Relaxed surfaces of CsCuUTeS2 (Cmcm)

Miller indices refer to the conventional cell with roughly a = 4.0 Å, b = 16.8 Å, c = 11.1 Å. A slab's termination, or an adsorbate's site, needn't be the most stable one. Unless it was free, the lattice is the bulk crystal's, which may come from another functional.

A (130) slab (8 Cs, 8 Cu, 16 S, 8 Te and 8 U atoms, net moment 16 μB), relaxed in r2SCAN+rVV10:
48
Lattice="10.2441 0 0 0 10.9679 0 0 0 29.0816" pbc="T T F"
Cs 0.503 2.742 8.537
Te 4.378 2.742 8.803
Cu 6.918 2.742 8.905
S 7.89 0.785 9.192
S 7.89 4.699 9.192
U 5.498 0.085 9.861
U 5.498 5.399 9.861
Te 6.497 8.226 10.132
S 2.995 6.284 10.337
S 2.995 10.168 10.337
Cs 0.073 8.226 10.371
Cu 4 8.226 11.012
Cu 4.464 2.742 11.515
Cs 8.447 2.742 12.032
Te 1.904 2.742 12.092
S 5.485 0.861 12.385
S 5.485 4.623 12.385
U 2.949 0 12.94
U 2.949 5.484 12.94
S 0.44 6.338 13.547
S 0.44 10.114 13.547
Te 4.027 8.226 13.665
Cs 7.749 8.226 13.725
Cu 1.474 8.226 14.338
Cu 1.968 2.742 14.743
Cs 5.937 2.742 15.356
Te 9.659 2.742 15.416
S 3.002 0.854 15.535
S 3.002 4.63 15.535
U 0.493 0 16.142
U 0.493 5.484 16.142
S 8.201 6.345 16.697
S 8.201 10.107 16.697
Te 1.538 8.226 16.989
Cs 5.239 8.226 17.05
Cu 9.222 8.226 17.567
Cu 9.686 2.742 18.07
S 0.447 0.8 18.745
Cs 3.369 2.742 18.71
S 0.447 4.684 18.745
Te 7.189 2.742 18.95
U 8.188 5.569 19.221
U 8.188 10.883 19.221
S 5.796 6.269 19.89
S 5.796 10.183 19.89
Cu 6.768 8.226 20.176
Te 9.308 8.226 20.279
Cs 2.939 8.226 20.545

A (010) slab (4 Cs, 4 Cu, 8 S, 4 Te and 4 U atoms, net moment 8 μB), relaxed in r2SCAN+rVV10:
24
Lattice="4.0781 0 0 0 10.9679 0 0 0 32.049" pbc="T T F"
Cs 0 2.742 8.438
S 2.039 0.845 10.311
S 2.039 4.639 10.311
Te 0 8.226 10.512
Cu 2.039 2.742 11.607
U 0 5.526 11.922
U 0 10.926 11.922
Cu 2.039 8.226 12.19
Te 0 2.742 13.248
S 2.039 6.34 13.52
S 2.039 10.112 13.52
Cs 0 8.226 15.656
Cs 2.039 2.742 16.393
S 0 0.856 18.529
S 0 4.628 18.529
Te 2.039 8.226 18.801
Cu 0 2.742 19.859
U 2.039 0.042 20.127
U 2.039 5.442 20.127
Cu 0 8.226 20.442
Te 2.039 2.742 21.538
S 0 6.329 21.738
S 0 10.123 21.738
Cs 2.039 8.226 23.611

A (021) slab (8 Cs, 8 Cu, 16 S, 8 Te and 8 U atoms, net moment 16.1 μB), relaxed in r2SCAN+rVV10 with the first 16 atoms held:
48
Lattice="8.1562 0 0 2.0391 13.7047 0 0 0 29.5326" pbc="T T F"
U 4.078 1.076 12.816
U 8.156 1.076 12.816
Te 2.039 11.78 13.384
Te 6.117 11.78 13.384
S 2.039 1.369 14.603
S 6.117 1.369 14.603
Cu 4.078 12.779 14.717
Cu 8.156 12.779 14.717
Cs 2.039 5.964 14.766
Cs 6.117 5.964 14.766
S 4.078 8.759 15.321
S 8.156 8.759 15.321
U 2.039 10.392 16.104
U 6.117 10.392 16.104
S 4.078 12.025 16.887
S 8.156 12.025 16.887
Cs 8.133 1.143 8.281
S 2.003 3.868 8.696
S 6.145 3.874 8.698
U 4.073 5.408 9.545
U 8.153 5.465 9.552
S 2.068 7.209 9.854
S 6.082 7.204 9.865
Cs 4.091 9.955 10.732
Cu 2.031 3.091 10.879
Cu 6.118 3.119 10.891
S 2.016 0.807 11.047
S 6.134 0.841 11.057
Cs 8.158 9.005 11.938
Te 4.068 4.093 12.236
Te 8.159 4.143 12.233
Cs 4.077 1.22 17.467
Cs 8.158 1.224 17.47
Cu 4.077 7.927 17.455
Cu 8.157 7.96 17.485
S 4.078 5.633 17.572
S 8.157 5.656 17.586
Te 2.065 8.937 18.798
Te 6.091 8.923 18.807
U 2.048 5.904 19.368
U 6.109 5.905 19.369
Te 2.046 2.904 20.169
Te 6.111 2.9 20.173
Cu 8.156 4.117 20.841
Cu 4.079 4.14 20.855
S 4.078 6.337 21.041
S 8.156 6.31 21.068
Cs 8.155 9.558 21.805

A (133) slab (10 Cs, 10 Cu, 20 S, 10 Te and 10 U atoms, net moment 20 μB), relaxed in r2SCAN+rVV10 with the first 24 atoms held:
60
Lattice="10.2441 0 0 -2.9386 14.7174 0 0 0 29.9549" pbc="T T F"
S 7.738 12.434 13.066
S 2.868 2.736 13.167
U 5.374 3.811 13.222
S 7.879 4.887 13.276
S 0.071 9.906 13.378
Cu 6.849 6.817 13.974
Cs 0.554 6.552 14.27
U 7.809 10.079 14.441
Te 1.079 13.768 14.43
Te 4.295 6.39 14.451
Cs 4.82 13.606 14.611
Cu -1.475 13.341 14.907
S 5.303 10.252 15.503
S 0.433 0.555 15.605
U 2.939 1.63 15.66
S 5.444 2.705 15.714
S 7.879 7.725 15.816
Cu 4.414 4.636 16.412
Cs 8.362 4.371 16.708
Te 1.86 4.209 16.889
U 5.374 7.898 16.878
Te -1.356 11.587 16.868
Cs 2.385 11.425 17.049
Cu 6.334 11.16 17.345
S 4.985 1.987 8.372
Te 8.722 3.516 9.251
Cs 2.262 3.81 9.603
U 2.087 14.603 9.669
Cu 6.271 2.999 9.978
S 2.09 12.08 10.482
S -0.309 14.649 10.714
S 5.333 4.929 10.807
U 7.89 5.853 10.816
S 0.048 6.891 10.863
Cs 2.985 8.748 11.423
Te 6.396 1.189 11.947
Cu -0.938 8.564 11.913
Te 6.781 8.582 11.957
U -0.036 12.316 12.091
Cs -0.16 1.423 12.173
Cu 3.839 0.805 12.485
S 2.84 7.948 18.029
S 5.299 13.131 17.994
S 3.071 0.477 18.1
U -2.428 14.265 18.139
S 5.534 5.514 18.203
Cu 2.16 2.435 18.85
Cs 6.154 1.841 19.13
U 3.146 5.544 19.192
Cu 3.852 9.32 19.436
Te 6.379 9.37 19.364
Te -0.348 2.123 19.508
Cs -0.353 10.091 20.214
U 5.225 12.072 20.433
S 3.347 3.44 20.547
S 2.865 10.992 20.465
S -2.468 13.039 20.573
Cu 9.346 0.12 20.902
Cs 3.266 0.204 21.732
Te 4.242 14.343 22.082

A (011) slab (6 Cs, 6 Cu, 12 S, 6 Te and 6 U atoms, net moment 12.1 μB), relaxed in r2SCAN+rVV10:
36
Lattice="4.0781 0 0 0 19.7582 0 0 0 30.4206" pbc="T T F"
Cu 0 1.96 8.565
Te 2.039 3.348 8.801
S 0 19.594 9.162
S 2.039 8.678 10.431
S 2.039 12.224 10.437
U 2.039 0.808 10.557
U 0 10.466 10.653
Cs 0 5.741 10.883
Cs 0 14.919 11.32
S 0 1.674 12.163
Te 2.039 17.967 12.176
Cu 2.039 8.769 12.747
Cu 0 19.337 13.131
Te 0 10.22 13.631
S 2.039 6.664 13.654
Cs 2.039 2.418 14.835
S 0 15.614 14.979
U 0 7.581 15.21
U 2.039 17.46 15.21
S 0 19.307 15.442
Cs 2.039 12.745 15.586
Te 0 4.943 16.79
S 2.039 8.499 16.767
Cu 0 15.584 17.29
Cu 2.039 6.394 17.673
Te 2.039 16.954 18.245
S 0 13.489 18.258
Cs 0 0.244 19.1
Cs 0 9.422 19.538
U 0 4.697 19.768
U 2.039 14.355 19.863
S 2.039 2.939 19.983
S 2.039 6.485 19.99
S 0 15.327 21.258
Te 2.039 11.815 21.619
Cu 0 13.203 21.856

A (023) slab (8 Cs, 8 Cu, 16 S, 8 Te and 8 U atoms, net moment 16 μB), relaxed in r2SCAN+rVV10 with the first 19 atoms held:
48
Lattice="4.0781 0 0 2.0391 26.9815 0 0 0 30.4797" pbc="T T F"
U 4.078 10.557 12.948
Cs 2.039 5.339 13.628
Cu 4.078 18.886 13.653
Te 2.039 20.408 14.33
S 2.039 11.684 14.366
S 4.078 2.628 14.506
U 2.039 0.82 14.619
S 2.039 25.994 14.731
Te 4.078 8.213 14.907
S 4.078 16.938 14.871
Cu 2.039 9.735 15.584
Cs 4.078 23.283 15.609
U 2.039 18.065 16.289
Cs 4.078 12.846 16.968
Cu 2.039 26.394 16.993
Te 2.039 0.934 17.671
S 4.078 19.191 17.707
S 2.039 10.135 17.846
U 4.078 8.328 17.959
S 4.078 2.168 8.17
U 2.039 2.939 9.626
Cs 2.039 24.716 10.356
Cu 2.039 11.367 10.8
Te 4.078 12.773 10.808
S 4.078 21.968 10.79
S 4.078 4.12 10.988
U 2.039 20.254 11.34
S 4.078 18.448 11.376
Te 2.039 0.649 11.553
S 2.039 9.362 11.725
Cu 4.078 2.191 12.249
Cs 2.039 15.609 12.281
S 2.039 6.485 17.872
Te 2.039 15.699 18.225
S 2.039 24.472 18.237
Cu 4.078 17.247 18.915
Cs 4.078 3.863 19.063
U 4.078 25.586 19.658
Cu 2.039 7.232 19.965
Cs 2.039 20.472 20.327
S 2.039 26.781 20.893
Te 4.078 8.035 21.111
U 2.039 15.808 21.205
S 4.078 17.621 21.202
Cs 2.039 11.241 21.312
S 4.078 14.074 21.619
Te 4.078 23.354 21.775
Cu 2.039 24.762 21.798

A (023) slab (8 Cs, 8 Cu, 16 S, 8 Te and 8 U atoms, net moment 16.1 μB), relaxed in r2SCAN+rVV10 with the first 19 atoms held:
48
Lattice="4.0781 0 0 2.0391 26.9815 0 0 0 30.4797" pbc="T T F"
U 4.078 10.557 12.948
Cs 2.039 5.339 13.628
Cu 4.078 18.886 13.653
Te 2.039 20.408 14.33
S 2.039 11.684 14.366
S 4.078 2.628 14.506
U 2.039 0.82 14.619
S 2.039 25.994 14.731
Te 4.078 8.213 14.907
S 4.078 16.938 14.871
Cu 2.039 9.735 15.584
Cs 4.078 23.283 15.609
U 2.039 18.065 16.289
Cs 4.078 12.846 16.968
Cu 2.039 26.394 16.993
Te 2.039 0.934 17.671
S 4.078 19.191 17.707
S 2.039 10.135 17.846
U 4.078 8.328 17.959
S 4.078 2.428 8.123
U 2.039 3.074 9.624
Cu 2.039 11.343 10.78
Te 4.078 12.754 10.774
S 4.078 21.876 10.84
S 4.078 4.209 11.028
Cs 2.039 24.641 11.121
U 2.039 20.171 11.342
S 4.078 18.375 11.394
Te 2.039 0.741 11.524
S 2.039 9.351 11.731
Cu 4.078 2.25 12.245
Cs 2.039 15.537 12.321
S 2.039 6.486 17.887
Te 2.039 15.699 18.228
S 2.039 24.458 18.221
Cu 4.078 17.247 18.915
Cs 4.078 3.852 19.078
U 4.078 25.573 19.658
Cu 2.039 7.244 19.975
Cs 2.039 20.494 20.321
S 2.039 26.776 20.89
Te 4.078 8.044 21.122
U 2.039 15.817 21.206
S 4.078 17.626 21.201
Cs 2.039 11.24 21.314
S 4.078 14.087 21.624
Te 4.078 23.348 21.795
Cu 2.039 24.761 21.806

A (001) slab (4 Cs, 4 Cu, 8 S, 4 Te and 4 U atoms, net moment 8 μB), relaxed in r2SCAN+rVV10 with the first 10 atoms held:
24
Lattice="4.0781 0 0 0 16.4344 0 0 0 27.3479" pbc="T T F"
S 2.039 1.606 11.77
S 0 9.823 11.77
Cu 2.039 0.321 13.674
Cs 0 3.726 13.674
Te 2.039 6.872 13.674
Cu 0 8.538 13.674
Cs 2.039 11.943 13.674
Te 0 15.089 13.674
S 2.039 1.606 15.578
S 0 9.823 15.578
Te 2.039 9.332 8.019
Cu 0 8.057 8.621
Cs 0 12.284 9.072
S 2.039 15.013 9.913
S 0 6.597 10.278
U 2.039 8.189 10.899
U 0 16.41 10.998
U 2.039 8.192 16.349
U 0 16.406 16.449
S 2.039 14.814 17.07
S 0 6.796 17.435
Cs 2.039 4.067 18.276
Cu 2.039 16.274 18.727
Te 0 1.114 19.329

A (043) slab (8 Cs, 8 Cu, 16 S, 8 Te and 8 U atoms, net moment 16.2 μB), relaxed in r2SCAN+rVV10 with the first 15 atoms held:
48
Lattice="4.0781 0 0 2.0391 32.9983 0 0 0 29.0972" pbc="T T F"
Cu 2.039 30.263 12.713
U 2.039 18.416 13.183
Cu 2.039 6.569 13.652
Cs 4.078 23.594 14.12
S 2.039 26.444 14.107
S 2.039 4.344 14.221
Te 2.039 15.589 14.337
U 4.078 28.2 14.549
Te 4.078 7.814 14.76
S 4.078 19.059 14.876
S 2.039 29.957 14.99
Cs 4.078 32.807 14.977
Cu 4.078 16.833 15.445
U 4.078 4.986 15.914
Cu 2.039 26.138 16.384
Cu 4.078 0.382 8.725
S 2.039 31.19 8.934
Te 2.039 1.697 9.222
U 4.078 31.857 10.486
Cs 4.078 4.068 11.328
S 2.039 7.073 11.369
Cu 4.078 19.832 11.386
S 4.078 17.62 11.626
Te 4.078 29.011 11.632
Cs 4.078 13.66 11.774
U 4.078 8.789 11.938
Te 2.039 21.178 11.855
S 2.039 10.656 12.07
S 2.039 32.488 12.161
Cs 2.039 10.933 15.649
S 2.039 23.933 17.028
Te 4.078 2.091 17.058
U 2.039 14.963 17.299
S 4.078 13.18 17.353
Te 4.078 27.396 17.473
S 2.039 5.523 17.696
Cs 2.039 19.732 17.705
S 4.078 16.702 17.759
Cu 2.039 3.27 18.22
U 4.078 24.589 18.718
Cs 2.039 29.414 19.837
U 4.078 1.071 19.867
S 4.078 32.276 19.879
Te 4.078 21.864 20.159
S 2.039 25.424 20.247
Cs 4.078 5.525 20.386
S 2.039 2.81 20.515
Cu 2.039 23.226 20.551

A (132) slab (8 Cs, 8 Cu, 16 S, 8 Te and 8 U atoms, net moment 16 μB), relaxed in r2SCAN+rVV10:
48
Lattice="10.2441 0 0 4.8704 12.771 0 0 0 28.4063" pbc="T T F"
S 5.037 3.381 8.339
Te 8.749 4.979 8.954
Cs 2.296 5.33 9.273
Cu 6.281 4.68 9.756
U 5.069 1.574 10.022
S 10.384 8.549 10.028
S 5.36 6.737 10.215
U 7.968 7.537 10.159
Cs 13.368 10.198 10.18
Te 6.852 10.43 10.616
Cu 9.383 10.434 10.593
S 2.705 1.784 11.083
S 10.346 12.172 11.582
Te 6.407 3.274 12.023
Cs 10.113 3.481 12.179
Cu 3.855 2.993 12.684
U 5.378 6.064 12.807
S 7.921 7.052 12.787
U 7.774 12.421 12.776
S 2.858 5.036 12.95
Cu 6.924 9.136 12.968
Te 4.352 8.89 13.517
Cs 10.856 9.03 13.468
S 0.421 0.026 13.813
S 7.891 10.434 14.593
Cs 7.7 1.43 14.938
Te 3.96 1.57 14.89
Cu 1.388 1.324 15.439
S 5.454 5.424 15.457
S 10.635 3.408 15.62
U 2.935 4.396 15.599
U 5.409 10.81 15.63
Cu 4.457 7.467 15.722
Cs 8.443 6.979 16.228
Te 12.149 7.186 16.383
S 13.081 11.059 16.825
S 5.607 8.676 17.323
Te 1.461 0.029 17.79
Cu 9.173 0.025 17.813
Cs 5.188 0.262 18.226
U 10.588 2.923 18.247
S 2.953 3.723 18.192
S 8.173 1.911 18.378
U 13.487 8.886 18.384
Cu 12.275 5.78 18.65
Cs 6.017 5.13 19.133
Te 9.808 5.481 19.452
S 3.275 7.079 20.068

A (012) slab (10 Cs, 10 Cu, 20 S, 10 Te and 10 U atoms, net moment 20.2 μB), relaxed in r2SCAN+rVV10 with the first 30 atoms held:
60
Lattice="4.0781 0 0 0 34.6505 0 0 0 32.1095" pbc="T T F"
Cs 2.039 6.989 13.273
S 2.039 13.376 13.397
S 0 18.654 13.392
Cs 0 25.041 13.515
Te 0 9.974 14.269
S 0 4.376 14.409
Cu 2.039 28.271 14.593
U 2.039 2.587 14.695
U 2.039 19.912 14.695
Cu 2.039 11.554 14.796
S 0 0.799 14.981
Te 0 29.851 15.121
Cs 0 14.784 15.874
S 0 21.171 15.998
S 2.039 26.449 15.993
Cs 2.039 32.835 16.116
Te 2.039 17.769 16.87
S 2.039 12.17 17.01
Cu 0 1.415 17.194
U 0 10.382 17.296
U 0 27.707 17.296
Cu 0 19.349 17.397
S 2.039 8.593 17.582
Te 2.039 2.995 17.722
Cs 2.039 22.579 18.475
S 2.039 28.965 18.599
S 0 34.244 18.594
Cs 0 5.98 18.717
Te 0 25.563 19.471
S 0 19.965 19.611
S 0 2.99 8.244
U 2.039 4.068 9.525
Cs 0 33.838 10.359
S 0 5.43 10.734
S 2.039 11.176 10.748
S 2.039 31.181 11.42
Te 2.039 2.036 11.71
U 0 12.075 12.129
Cu 0 3.664 12.214
U 0 29.534 12.15
S 2.039 27.738 12.332
Cu 0 20.642 12.462
Te 2.039 22.055 12.456
Cu 2.039 9.625 19.519
U 2.039 0.842 19.916
U 2.039 18.151 19.89
S 0 16.343 19.952
Cu 2.039 27.164 20.009
Te 0 10.533 20.548
Cs 2.039 13.618 20.591
S 0 2.158 21.025
Cs 0 30.512 21.064
Cu 0 17.244 21.988
Cu 0 0.246 22.137
S 2.039 27.753 22.247
Te 2.039 33.49 22.263
U 0 25.954 22.421
Cs 0 21.398 22.936
Te 2.039 18.196 23.027
S 2.039 24.271 22.997

A (152) slab (10 Cs, 10 Cu, 20 S, 10 Te and 10 U atoms, net moment 20 μB), relaxed in r2SCAN+rVV10:
60
Lattice="13.0945 0 0 6.3504 12.1034 0 0 0 29.5329" pbc="T T F"
S 4.053 3.342 8.325
Cs 14.639 5.518 8.536
Te 7.613 4.795 9.628
Cu 5.026 4.753 9.863
S 4.264 6.927 9.881
U 3.309 1.877 10.184
Te 5.976 10.553 10.278
U 6.869 7.558 10.351
S 13.903 2.553 10.513
S 9.36 8.337 10.651
Cu 8.422 10.341 10.854
Cs 11.047 4.639 10.964
Cs 12.334 9.861 11.482
S 9.401 11.995 11.984
S 14.075 5.959 12.101
Te 4.386 3.7 12.214
Cu 14.823 3.794 12.235
U 0.319 0.586 12.402
U 3.591 6.693 12.451
Te 15.892 9.657 12.624
Cu 5.435 9.564 12.685
S 10.896 1.401 12.844
S 6.182 7.376 12.928
Cs 7.983 3.395 13.178
Cs 9.101 9.079 14.049
S 6.173 10.932 14.374
Te 14.283 2.671 14.541
S 10.9 4.852 14.458
Cu 11.655 2.679 14.586
U 13.488 5.61 14.766
U 16.663 11.662 14.766
Cu 15.322 8.541 14.947
Te 12.694 8.55 14.991
S 16.076 6.369 15.074
S 7.709 0.289 15.159
Cs 4.781 2.142 15.484
Cs 5.899 7.825 16.355
S 7.7 3.844 16.605
S 16.08 9.82 16.689
Cu 8.447 1.656 16.848
Te 11.085 1.563 16.909
U 10.291 4.528 17.082
U 13.563 10.634 17.131
Cu 12.154 7.427 17.297
Te 9.497 7.521 17.319
S 12.901 5.261 17.432
S 10.831 11.329 17.549
Cs 1.549 1.36 18.051
Cs 15.929 6.581 18.569
Cu 5.46 0.879 18.679
S 4.522 2.883 18.881
S 13.073 8.667 19.02
U 7.013 3.662 19.182
Te 7.906 0.667 19.255
U 10.573 9.343 19.349
S 9.619 4.294 19.652
Cu 8.856 6.467 19.67
Te 6.269 6.426 19.905
Cs 12.338 5.702 20.997
S 9.829 7.878 21.208

A (001) slab (2 Cs, 2 Cu, 4 S, 2 Te and 2 U atoms, net moment 4 μB), relaxed in r2SCAN+rVV10 with the first 5 atoms held:
12
Lattice="4.0781 0 0 2.0391 8.2172 0 0 0 25.4436" pbc="T T F"
U 0 0 10.932
S 2.039 1.606 11.77
Cu 2.039 0.321 13.674
Cs 4.078 3.726 13.674
Te 2.039 6.872 13.674
Te 4.078 0.991 7.955
Cu 4.078 7.986 8.66
Cs 2.039 4.011 8.913
S 4.078 6.497 10.31
S 2.039 1.604 15.595
U 2.039 8.187 16.368
S 4.078 6.901 17.382
